Relaxed structures: F-43m InP(110) on Fd-3m Ge(100)

2 cells of InP(110) on 3 of Ge(100), with [1-10] along [011]; the film is strained by +2.0% and −3.9% in the plane and +0.2% along its normal. The learned potential PET-MAD placed the film on the substrate, for up to three pairs of terminations. DFT then relaxed up to 6 Å on each side of the interface, with the rest of the substrate held and the rest of the film rigid, and the same atoms of each slab alone.

The interface (48 Ge, 6 H, 22 In and 22 P atoms), relaxed in r2SCAN+rVV10:
98
Lattice="4.0008 0 0 0 12.0024 0 0 0 60.48" pbc="T T F"
H 1.194 2.016 7.658
H 2.812 2.007 7.663
H 1.194 6.016 7.658
H 2.812 6.008 7.663
H 1.194 10.017 7.658
H 2.812 10.009 7.663
Ge 0.005 2.009 8.602
Ge 0.005 6.01 8.602
Ge 0.005 10.011 8.602
Ge 0.003 0.008 9.98
Ge 0.003 4.009 9.98
Ge 0.003 8.01 9.98
Ge 2.004 0.005 11.389
Ge 2.004 4.005 11.389
Ge 2.004 8.006 11.389
Ge 2.001 2.004 12.81
Ge 2.001 6.005 12.81
Ge 2.001 10.006 12.81
Ge 0 2 14.226
Ge 0 6.001 14.226
Ge 0 10.002 14.226
Ge 0 0 15.641
Ge 0 4.001 15.641
Ge 0 8.002 15.641
Ge 2 0 17.055
Ge 2 4.001 17.055
Ge 2 8.002 17.055
Ge 2 2 18.47
Ge 2 6.001 18.47
Ge 2 10.002 18.47
Ge 0 2 19.884
Ge 0 6.001 19.884
Ge 0 10.002 19.884
Ge 0 0 21.299
Ge 0 4.001 21.299
Ge 0 8.002 21.299
Ge 2 0 22.713
Ge 2 4.001 22.713
Ge 2 8.002 22.713
Ge 2 2 24.128
Ge 2 6.001 24.128
Ge 2 10.002 24.128
Ge 3.983 2.031 25.538
Ge 0.001 6.003 25.536
Ge 0.018 9.954 25.574
Ge 0.013 0.013 26.905
Ge 3.81 4.035 26.977
Ge 0.181 7.936 27.023
Ge 2.02 0.101 28.313
Ge 1.768 4.035 28.434
Ge 2.221 7.87 28.487
Ge 2.183 10.045 29.553
Ge 2.051 2 29.84
Ge 1.439 6.026 30.076
In 0.13 2.802 31.595
P 2.169 4.549 31.829
In 0.268 8.044 31.777
P 2.262 9.69 31.817
P 0.165 1.171 33.642
In 2.17 11.587 33.65
In 2.166 5.591 34.107
P 0.168 7.078 34.105
In 0.17 2.467 35.872
P 2.169 10.239 35.864
P 2.171 3.993 36.025
In 0.169 8.706 36.006
P 0.169 1.122 38.024
In 2.167 5.581 38.024
P 0.169 7.123 38.024
In 2.167 11.582 38.024
In 0.167 2.581 40.108
P 2.169 4.123 40.109
In 0.167 8.582 40.108
P 2.169 10.124 40.109
P 0.169 1.122 42.193
In 2.167 5.581 42.193
P 0.169 7.123 42.193
In 2.167 11.582 42.193
In 0.167 2.581 44.277
P 2.169 4.123 44.278
In 0.167 8.582 44.277
P 2.169 10.124 44.278
P 0.169 1.122 46.362
In 2.167 5.581 46.361
P 0.169 7.123 46.362
In 2.167 11.582 46.361
In 0.172 2.606 48.405
In 0.172 8.607 48.405
P 2.173 4.155 48.471
P 2.173 10.156 48.471
P 0.179 1.131 50.499
P 0.179 7.132 50.499
In 2.179 5.594 50.613
In 2.179 11.595 50.613
In 0.174 3.005 52.15
In 0.174 9.006 52.15
P 2.176 4.298 52.837
P 2.176 10.299 52.837

The strained slab of F-43m InP(110) alone (22 In and 22 P atoms), relaxed in r2SCAN+rVV10:
44
Lattice="4.0008 0 0 0 12.0024 0 0 0 34.56" pbc="T T F"
P 2.168 4.309 6.62
P 2.168 10.309 6.62
In 0.168 3.01 7.315
In 0.168 9.011 7.315
In 2.169 5.583 8.843
In 2.169 11.585 8.843
P 0.169 1.126 8.97
P 0.169 7.127 8.97
P 2.167 4.157 10.998
P 2.167 10.158 10.998
In 0.167 2.606 11.058
In 0.167 8.607 11.059
P 0.164 1.124 13.111
In 2.163 5.583 13.111
P 0.164 7.125 13.111
In 2.163 11.584 13.111
In 0.163 2.582 15.195
P 2.165 4.124 15.196
In 0.163 8.584 15.195
P 2.165 10.126 15.196
P 0.164 1.124 17.28
In 2.163 5.583 17.28
P 0.164 7.125 17.28
In 2.163 11.584 17.28
In 0.163 2.582 19.364
P 2.165 4.124 19.365
In 0.163 8.584 19.364
P 2.165 10.126 19.365
P 0.164 1.124 21.449
In 2.163 5.583 21.449
P 0.164 7.125 21.449
In 2.163 11.584 21.449
In 0.168 2.607 23.492
In 0.168 8.608 23.492
P 2.169 4.157 23.558
P 2.169 10.158 23.558
P 0.175 1.132 25.586
P 0.175 7.134 25.586
In 2.175 5.596 25.7
In 2.175 11.597 25.7
In 0.17 3.007 27.237
In 0.17 9.008 27.237
P 2.172 4.299 27.924
P 2.172 10.301 27.924
